Relaxed surfaces of Ba2ErRuO6 (Fm-3m)

Miller indices refer to the conventional cell with roughly a = 8.4 Å. A slab's termination, or an adsorbate's site, needn't be the most stable one. Unless it was free, the lattice is the bulk crystal's, which may come from another functional.

A (100) slab (8 Ba, 4 Er, 24 O and 4 Ru atoms), relaxed in r2SCAN with the first 20 atoms held:
40
Lattice="5.8781 0 0 0 5.8781 0 0 0 30.4677" pbc="T T F"
Er 0 0 12.056
O 1.555 1.555 12.056
O 4.324 1.555 12.056
Ru 2.939 2.939 12.056
O 1.555 4.324 12.056
O 4.324 4.324 12.056
O 2.939 2.939 14.014
Ba 2.939 0 14.135
Ba 0 2.939 14.135
O 0 0 14.255
Ru 0 0 16.213
O 1.385 1.385 16.213
O 4.494 1.385 16.213
Er 2.939 2.939 16.213
O 1.385 4.494 16.213
O 4.494 4.494 16.213
O 0 0 18.171
Ba 2.939 0 18.291
Ba 0 2.939 18.291
O 2.939 2.939 18.411
Er 2.939 2.939 7.917
O 1.367 1.367 7.98
O 4.511 1.367 7.98
O 1.367 4.511 7.98
O 4.511 4.511 7.98
Ru 0 0 8.069
O 0 0 9.912
Ba 2.939 0 9.9
Ba 0 2.939 9.9
O 2.939 2.939 10.047
Er 0 0 20.423
O 1.555 1.555 20.396
O 4.323 1.555 20.396
Ru 2.939 2.939 20.406
O 1.555 4.323 20.396
O 4.323 4.323 20.396
Ba 2.939 0 22.305
Ba 0 2.939 22.305
O 2.939 2.939 22.344
O 0 0 22.57

A (210) slab (12 Ba, 6 Er, 36 O and 6 Ru atoms), relaxed in r2SCAN:
60
Lattice="8.3129 0 0 4.1564 9.2941 0 0 0 26.9529" pbc="T T F"
O 4.093 7.567 8.098
Ba 6.309 3.005 8.175
O 6.286 0.12 8.549
O 8.001 4.867 8.836
O 6.075 9.203 8.915
Ru 12.411 9.186 8.931
Er 4.11 0.106 8.978
O 4.338 4.545 9
Ba 10.502 6.279 9.543
O 8.195 1.768 9.617
Ba 6.171 6.466 9.768
O 4.237 1.917 9.879
Er 8.384 3.74 10.597
O 8.42 8.199 10.629
O 3.966 8.513 10.648
Ru 4.176 3.749 10.696
O 2.24 3.79 10.711
O 6.145 3.649 10.817
O 4.177 5.514 11.522
Ba 2.053 0.994 11.631
Ba 6.245 0.979 11.676
O 8.321 5.644 11.761
O 6.353 7.492 12.418
O 4.088 2.873 12.494
Ru 8.317 7.411 12.526
Er 4.15 7.425 12.583
O 10.263 7.415 12.59
O 8.402 2.644 12.654
O 8.301 9.225 13.31
Ba 6.251 4.636 13.469
Ba 10.376 4.658 13.484
O 8.326 0.071 13.642
O 8.227 6.652 14.299
Er 4.163 1.869 14.369
O 6.364 1.881 14.359
Ru 8.309 1.884 14.427
O 1.96 1.802 14.538
O 4.222 6.42 14.458
O 8.305 3.65 15.192
Ba 6.26 8.3 15.322
Ba 10.381 8.315 15.275
O 4.138 3.78 15.432
O 10.481 5.644 16.136
O 6.073 5.506 16.241
O 4.35 0.778 16.304
O 8.203 1.095 16.324
Ru 4.137 5.545 16.256
Er 8.242 5.554 16.357
O 4.076 7.378 17.072
Ba 2.143 2.828 17.185
O 8.432 7.525 17.339
Ba 6.123 3.017 17.413
O 2.238 0.091 18.036
Ru 4.215 0.108 18.021
O 3.977 4.751 17.954
Er 4.202 9.189 17.974
O 8.625 4.427 18.117
O 10.34 9.176 18.408
Ba 10.317 6.289 18.779
O 4.218 1.729 18.851

A (311) slab (20 Ba, 10 Er, 60 O and 10 Ru atoms), relaxed in r2SCAN with the first 32 atoms held:
100
Lattice="10.1812 0 0 -3.3937 11.2557 0 0 0 28.3322" pbc="T T F"
Ru 6.787 5.116 12.322
Ru 5.091 10.744 12.322
O 9.284 1.175 12.913
Ba 3.394 4.093 12.949
O 8.386 4.152 12.913
O 7.587 6.803 12.913
Ba 1.697 9.721 12.949
O 6.689 9.78 12.913
O 4.193 1.264 13.058
O 2.496 6.892 13.058
Er 0 3.07 13.576
Er -1.697 8.698 13.576
O 5.988 4.875 14.094
O 4.291 10.503 14.094
O 1.795 1.987 14.239
Ba 6.787 2.046 14.202
O 0.897 4.964 14.239
O 0.098 7.615 14.239
Ba 5.091 7.674 14.202
O -0.799 10.592 14.239
Ru 3.394 1.023 14.829
Ru 1.697 6.651 14.829
O 4.992 0.059 15.419
O 4.193 2.71 15.419
O 3.296 5.687 15.419
O 2.496 8.338 15.419
Ba 0 0 15.456
Ba -1.697 5.628 15.456
O 9.284 2.799 15.564
O 7.587 8.427 15.564
Er 5.091 4.605 16.082
Er 3.394 10.232 16.082
O 6.935 5.153 7.606
O 5.238 10.78 7.606
Ba 3.539 1.065 8.128
Ba 1.842 6.693 8.128
O 2.639 3.868 8.178
O 0.942 9.495 8.177
Er 0.074 0.021 8.628
Er -1.622 5.649 8.628
O 5.763 1.733 9.04
Ba 5.111 4.61 9.041
O 4.066 7.361 9.04
Ba 3.414 10.238 9.041
O 0.912 1.898 9.172
O 0.115 4.551 9.17
O -0.784 7.526 9.172
O -1.582 10.179 9.17
Ru 1.714 3.586 9.774
Ru 0.017 9.214 9.774
O 3.24 2.571 10.508
Ba 8.528 2.57 10.489
O 2.423 5.275 10.515
O 7.611 5.362 10.539
O 1.544 8.199 10.508
Ba 6.831 8.198 10.489
O 0.726 10.902 10.515
O 5.914 10.99 10.539
Er 5.126 1.545 11.013
Er 3.429 7.173 11.013
O 0.799 3.309 11.589
O -0.898 8.937 11.589
Ba 1.726 0.519 11.655
Ba 0.029 6.147 11.655
O 6.911 0.469 11.771
O 6.017 3.429 11.772
O 5.214 6.097 11.771
O 4.32 9.057 11.772
Ba 1.609 3.554 16.596
Ba -0.088 9.182 16.596
O 2.577 0.775 16.668
O 0.88 6.403 16.668
O 7.695 0.843 16.796
O 6.876 3.552 16.8
O 5.999 6.471 16.796
O 5.179 9.18 16.8
Ru 8.48 2.557 17.435
Ru 6.783 8.185 17.435
Ba 5.161 1.557 17.85
Ba 3.464 7.185 17.85
O -0.094 1.537 18.022
O -0.928 4.298 18.022
O -1.79 7.165 18.022
O -2.625 9.926 18.022
O 4.23 4.353 18.115
O 2.533 9.98 18.115
Er 1.744 0.529 18.536
Er 0.048 6.157 18.536
O 7.558 2.277 19.042
O 5.861 7.904 19.042
Ba 6.775 5.113 19.087
Ba 5.079 10.741 19.087
O 2.778 2.365 19.266
O 1.919 5.201 19.293
O 1.081 7.993 19.266
O 0.222 10.829 19.293
Ru 3.276 4.063 19.744
Ru 1.579 9.691 19.744
O 4.529 4.418 20.871
O 2.832 10.046 20.871

A (110) slab (8 Ba, 4 Er, 24 O and 4 Ru atoms), relaxed in r2SCAN:
40
Lattice="5.8781 0 0 0 8.3129 0 0 0 27.3862" pbc="T T F"
O 1.503 0 8.063
O 4.375 0 8.063
Ru 2.939 0 9.192
Ba 0 1.789 9.289
O 2.939 2.028 9.272
O 2.939 6.285 9.272
Ba 0 6.524 9.289
Er 2.939 4.156 9.439
O 1.353 4.156 10.727
O 4.525 4.156 10.727
O 1.524 0 10.754
O 4.354 0 10.754
Ba 2.939 1.996 12.184
O 0 2.207 12.202
Ru 0 4.156 12.186
O 0 6.106 12.202
Ba 2.939 6.317 12.184
Er 0 0 12.286
O 1.385 4.156 13.523
O 4.494 4.156 13.523
O 1.555 0 13.863
O 4.323 0 13.863
Er 2.939 4.156 15.101
Ru 2.939 0 15.2
O 2.939 1.95 15.184
Ba 0 2.16 15.203
Ba 0 6.153 15.203
O 2.939 6.363 15.184
O 1.415 4.156 16.632
O 4.463 4.156 16.632
O 1.586 0 16.659
O 4.292 0 16.659
Er 0 0 17.947
O 0 2.128 18.114
Ba 2.939 2.368 18.097
Ba 2.939 5.945 18.097
O 0 6.184 18.114
Ru 0 4.156 18.194
O 1.436 4.156 19.323
O 4.442 4.156 19.323
